Relaxed surfaces of SnS (Ama2)

Miller indices refer to the conventional cell with roughly a = 4.0 Å, b = 11.7 Å, c = 4.3 Å. A slab's termination, or an adsorbate's site, needn't be the most stable one. Unless it was free, the lattice is the bulk crystal's, which may come from another functional.

A (010) slab (6 S and 6 Sn atoms), relaxed in r2SCAN+rVV10 with the first 4 atoms held:
12
Lattice="4.0426 0 0 0 4.1702 0 0 0 28.7475" pbc="T T F"
Sn 1.011 1.707 12.931
S 3.032 4.072 13.248
S 1.011 1.987 15.5
Sn 3.032 3.793 15.817
Sn 1.011 3.772 7.11
S 3.032 2.004 7.476
S 1.011 4.076 9.666
Sn 3.032 1.69 10.029
Sn 1.011 3.775 18.718
S 3.032 1.991 19.082
S 1.011 4.089 21.272
Sn 3.032 1.687 21.638
